Relaxed surfaces of CaN6 (Fddd)

Miller indices refer to the conventional cell with roughly a = 11.3 Å, b = 11.1 Å, c = 6.0 Å. A slab's termination, or an adsorbate's site, needn't be the most stable one. Unless it was free, the lattice is the bulk crystal's, which may come from another functional.

A (110) slab (6 Ca and 36 N atoms), relaxed in r2SCAN:
42
Lattice="5.9088 0 0 0 7.8948 0 0 0 25.9448" pbc="T T F"
N 0.503 0.47 7.612
N 0.975 4.417 7.612
N 1.507 0.953 7.929
N 5.879 4.9 7.929
N 2.545 1.428 8.259
N 4.841 5.375 8.259
Ca 2.934 3.871 9.037
Ca 4.452 7.818 9.037
N 4.974 2.389 9.498
N 2.412 6.337 9.498
N 5.902 2.867 10.023
N 1.484 6.815 10.023
N 0.924 3.366 10.532
N 0.553 7.313 10.532
N 3.858 0.321 11.461
N 3.528 4.268 11.461
N 2.958 0.852 11.985
N 4.428 4.8 11.985
N 2.059 1.354 12.542
N 5.327 5.301 12.542
Ca 1.474 3.784 12.972
Ca 0.003 7.731 12.972
N 5.327 2.266 13.403
N 2.059 6.214 13.403
N 4.428 2.768 13.959
N 2.958 6.715 13.959
N 3.528 3.3 14.484
N 3.858 7.247 14.484
N 0.553 0.254 15.413
N 0.924 4.201 15.413
N 1.484 0.753 15.922
N 5.902 4.7 15.922
N 2.412 1.231 16.447
N 4.974 5.178 16.447
Ca 2.934 3.697 16.908
Ca 4.452 7.644 16.908
N 4.841 2.193 17.686
N 2.545 6.14 17.686
N 5.879 2.667 18.016
N 1.507 6.615 18.016
N 0.975 3.151 18.332
N 0.503 7.098 18.332

A (311) slab (8 Ca and 48 N atoms), relaxed in r2SCAN:
56
Lattice="6.2647 0 0 -2.0848 9.6382 0 0 0 26.2211" pbc="T T F"
N 3.055 5.707 7.718
N 4.139 6.108 7.675
N 1.942 5.284 7.756
N 0.243 0.934 7.913
N 3.204 0.958 8.117
Ca 1.707 2.853 8.412
N -1.642 9.614 8.543
N 1.391 9.551 8.538
Ca -0.006 6.615 8.938
N -0.366 4.004 9.022
N 1.674 8.482 8.964
N -1.449 8.659 9.212
N 4.811 3.702 9.328
N 3.725 3.441 9.667
N 1.365 1.969 10.697
N 1.554 6.2 10.847
N 0.278 1.584 10.892
N 4.697 6.259 10.94
N 5.457 1.183 11.051
Ca 3.131 8.243 11.098
N 1.783 5.301 11.56
N 4.919 5.331 11.615
Ca 3.457 2.361 12.006
N 1.065 9.404 12.04
N 2.019 4.426 12.298
N 5.141 4.373 12.25
N -0.022 9.062 12.323
N -1.105 8.751 12.634
N 2.844 7.288 13.587
N 1.805 1.976 13.923
N 1.761 6.977 13.898
N 4.948 2.028 13.971
Ca 0.367 4.04 14.215
N 0.674 6.635 14.181
N 5.169 1.07 14.606
N 2.04 1.1 14.661
Ca -1.392 7.797 15.123
N 4.631 5.218 15.17
N 5.391 0.142 15.281
N 3.546 4.817 15.329
N 2.27 0.201 15.374
N 2.459 4.432 15.524
N 0.099 2.96 16.554
N 5.277 2.699 16.893
N 3.188 7.381 17.009
N 4.19 2.397 17.199
N 0.065 7.558 17.257
Ca 1.745 9.424 17.283
N 3.381 6.425 17.678
N 0.348 6.488 17.683
Ca 2.117 3.548 17.809
N 0.62 5.443 18.104
N 3.581 5.467 18.308
N 5.949 0.293 18.546
N 0.769 0.695 18.503
N 1.882 1.117 18.465

A (011) slab (8 Ca and 48 N atoms), relaxed in r2SCAN with the first 24 atoms held:
56
Lattice="6.2647 0 0 0 11.28 0 0 0 25.1234" pbc="T T F"
N 0.04 4.214 10.829
N 3.173 9.886 10.829
N 2.085 1.417 11.259
N 5.217 1.403 11.259
N 5.217 4.236 11.259
Ca 2.085 5.64 11.259
Ca 5.217 8.46 11.259
N 2.085 9.863 11.259
N 4.129 4.214 11.689
N 0.997 9.886 11.689
N 2.331 1.394 12.403
N 5.463 1.426 12.403
N 0.446 7.034 12.72
N 3.578 7.066 12.72
N 1.779 4.246 13.434
N 4.912 9.854 13.434
Ca 0.692 0 13.864
Ca 3.824 2.82 13.864
N 0.692 4.223 13.864
N 3.824 7.043 13.864
N 0.692 7.056 13.864
N 3.824 9.876 13.864
N 5.868 4.246 14.295
N 2.736 9.854 14.295
N 0.655 0.64 7.569
N 3.787 2.18 7.569
N 2.871 2.916 7.698
N 6.004 11.184 7.698
N 1.964 3.631 7.836
N 5.096 10.469 7.836
N 4.918 5.051 8.362
N 1.786 9.049 8.362
Ca 6.058 2.867 8.536
Ca 2.926 11.233 8.536
N 4.49 5.856 9.08
N 1.357 8.244 9.08
N 4.04 6.654 9.832
N 0.907 7.446 9.832
N 4.939 1.368 10.125
N 1.807 1.452 10.125
N 4.102 7.008 14.998
N 0.97 7.092 14.998
N 5.002 1.014 15.291
N 1.869 1.806 15.291
N 4.552 0.216 16.043
N 1.419 2.604 16.043
Ca 6.115 5.593 16.588
Ca 2.983 8.507 16.588
N 0.991 3.409 16.762
N 4.123 10.691 16.762
N 3.945 4.829 17.287
N 0.812 9.271 17.287
N 3.037 5.544 17.426
N 6.17 8.556 17.426
N 2.122 6.28 17.554
N 5.254 7.82 17.554

A (100) slab (4 Ca and 24 N atoms), relaxed in r2SCAN:
28
Lattice="5.9088 0 0 -2.9544 5.5243 0 0 0 26.313" pbc="T T F"
N 3.285 2.533 7.549
N -0.33 2.991 7.549
N -1.477 2.762 7.556
Ca 1.477 2.762 9.013
N 2.954 0 10.146
N 1.968 0.627 10.164
N 0.987 4.897 10.164
N -0.52 2.091 10.503
N -1.477 2.762 10.509
N 3.474 3.434 10.503
Ca 0 0 11.758
N 2.954 0 13.044
N 3.791 0.819 13.022
N -0.837 4.705 13.022
N 0.641 1.943 13.291
N 1.477 2.762 13.269
N 2.314 3.581 13.291
Ca -1.477 2.762 14.555
N 0 0 15.804
N 4.951 0.672 15.81
N -1.997 4.853 15.81
N 2.464 2.135 16.149
N 0.49 3.389 16.149
N 1.477 2.762 16.167
Ca 2.954 0 17.3
N 0 0 18.757
N 1.147 0.229 18.764
N 1.808 5.295 18.764

A (001) slab (8 Ca and 48 N atoms), relaxed in r2SCAN:
56
Lattice="7.8948 0 0 0.1636 7.8931 0 0 0 27.1457" pbc="T T F"
N 1.296 1.99 7.739
N 6.762 5.903 7.739
N 1.816 2.777 8.424
N 6.242 5.116 8.424
Ca 0 0 8.512
N 5.749 0.918 8.93
N 2.309 6.975 8.93
N 2.279 3.593 9.148
N 5.779 4.3 9.148
N 5.018 1.219 9.778
N 3.04 6.674 9.778
Ca 0.082 3.947 10.229
N 0.48 1.519 10.539
N 7.578 6.374 10.539
N 4.27 1.531 10.637
N 3.788 6.362 10.637
Ca 4.029 3.947 11.118
N 1.018 0.95 11.411
N 7.04 6.943 11.411
N 6.398 3.46 12.036
N 1.661 4.433 12.036
N 1.512 0.349 12.28
N 6.547 7.544 12.28
Ca 3.947 0 12.68
N 6.934 2.918 12.93
N 1.125 4.976 12.93
N 3.546 2.407 13.329
N 4.513 5.486 13.329
N 7.493 2.407 13.816
N 0.565 5.486 13.816
N 2.986 2.918 14.216
N 5.072 4.976 14.216
Ca 0 0 14.466
N 5.459 0.349 14.866
N 2.599 7.544 14.866
N 2.45 3.46 15.11
N 5.608 4.433 15.11
N 4.965 0.95 15.735
N 3.093 6.943 15.735
Ca 0.082 3.947 16.028
N 0.323 1.531 16.509
N 7.736 6.362 16.509
N 4.427 1.519 16.607
N 3.631 6.374 16.607
Ca 4.029 3.947 16.917
N 1.071 1.219 17.368
N 6.988 6.674 17.368
N 6.227 3.593 17.998
N 1.832 4.3 17.998
N 1.802 0.918 18.215
N 6.257 6.975 18.215
Ca 3.947 0 18.633
N 5.764 2.777 18.722
N 2.295 5.116 18.722
N 5.244 1.99 19.407
N 2.815 5.903 19.407

A (111) slab (6 Ca and 36 N atoms), relaxed in r2SCAN:
42
Lattice="6.2647 0 0 1.3933 6.2126 0 0 0 28.0281" pbc="T T F"
N 1.003 3.695 7.478
Ca 3.095 2.598 7.891
N 6.173 3.797 7.855
N 1.714 0.629 8.223
N 5.065 3.926 8.237
N 4.695 0.945 8.458
N 1.895 0.217 9.298
N 4.972 0.263 9.354
N 2.753 3.093 10.191
N 6.649 5.772 10.258
N 3.465 6.039 10.395
N 1.651 2.843 10.506
N 6.823 2.563 10.799
Ca 4.881 4.135 11.064
Ca 0.353 0.363 12.222
N 4.548 1.838 12.405
N 3.464 1.666 12.81
N 3.257 4.708 12.985
N 6.381 4.705 12.97
N 2.377 1.534 13.227
N 3.483 4.235 14.029
N 6.605 4.195 13.999
N 6.318 0.684 14.801
N 6.832 3.722 15.043
N 3.708 3.725 15.058
N 5.232 0.552 15.218
N 4.148 0.379 15.624
Ca 2.077 1.854 15.806
Ca 5.208 4.296 16.964
N 3.265 5.868 17.229
N 2.173 5.587 17.522
N 6.624 2.392 17.633
N 3.44 2.658 17.77
N 7.336 5.338 17.837
N 0.536 2 18.73
N 3.723 1.955 18.674
N 4 1.272 19.57
N 0.717 1.588 19.805
N 5.023 4.504 19.791
Ca 6.994 5.832 20.137
N 3.916 4.634 20.173
N 2.821 4.735 20.55

A (511) slab (10 Ca and 60 N atoms), relaxed in r2SCAN:
70
Lattice="6.2647 0 0 0.7017 14.1948 0 0 0 26.7777" pbc="T T F"
N 4.347 4.044 7.828
N 2.004 4.063 7.8
N 3.175 4.061 7.823
Ca 6.31 4.692 9.044
N 4.33 8.645 8.968
N 1.081 8.668 8.985
N 4.549 7.569 9.35
N 1.366 7.606 9.358
N 6.108 12.833 9.629
N 1.65 6.518 9.719
N 0.958 13.247 9.669
N 2.045 13.641 9.703
N 4.76 6.484 9.768
Ca 5.865 10.343 9.812
N 3.798 11.312 10.671
N 1.544 3.719 10.815
N 4.706 3.695 10.879
N 2.715 10.939 10.91
Ca 4.17 13.812 11.007
N 4.922 2.588 11.168
N 1.811 2.659 11.227
N 1.636 10.599 11.191
N 5.153 1.465 11.445
Ca 3.143 5.647 11.542
N 2.077 1.611 11.682
N 5.588 8.95 11.859
N 4.495 8.576 12.041
N 3.404 8.185 12.189
N 1.098 6.576 12.809
N 5.72 13.06 12.803
N 6.267 6.175 12.926
N 2.594 13.107 12.895
N 5.174 5.791 13.085
Ca 1.375 9.09 13.328
N 5.913 12.03 13.326
Ca 0.364 0.845 13.45
N 2.792 12.099 13.452
N 2.83 4.143 13.693
N 1.737 3.759 13.852
N 6.112 11.022 13.882
N 0.641 3.358 13.969
N 2.985 11.069 13.974
N 4.6 1.75 14.588
N 3.509 1.359 14.736
N 2.415 0.984 14.919
N 5.927 8.323 15.096
Ca 4.861 4.287 15.236
N 2.851 8.469 15.333
N 3.082 7.347 15.609
N 6.193 7.275 15.551
N 0.805 13.53 15.586
Ca 4.535 10.317 15.771
N 3.298 6.239 15.899
N 5.99 13.191 15.868
N 6.46 6.215 15.962
N 4.907 12.817 16.107
N 3.243 3.45 17.01
Ca 2.84 13.786 16.965
N 6.354 3.416 17.059
N 6.661 10.488 17.075
N 1.483 10.882 17.109
N 2.598 11.297 17.149
N 0.373 2.328 17.42
N 3.455 2.366 17.428
Ca 1.694 5.243 17.734
N 0.658 1.266 17.792
N 3.674 1.289 17.81
N 3.657 5.89 18.949
N 4.829 5.873 18.954
N 6 5.871 18.978
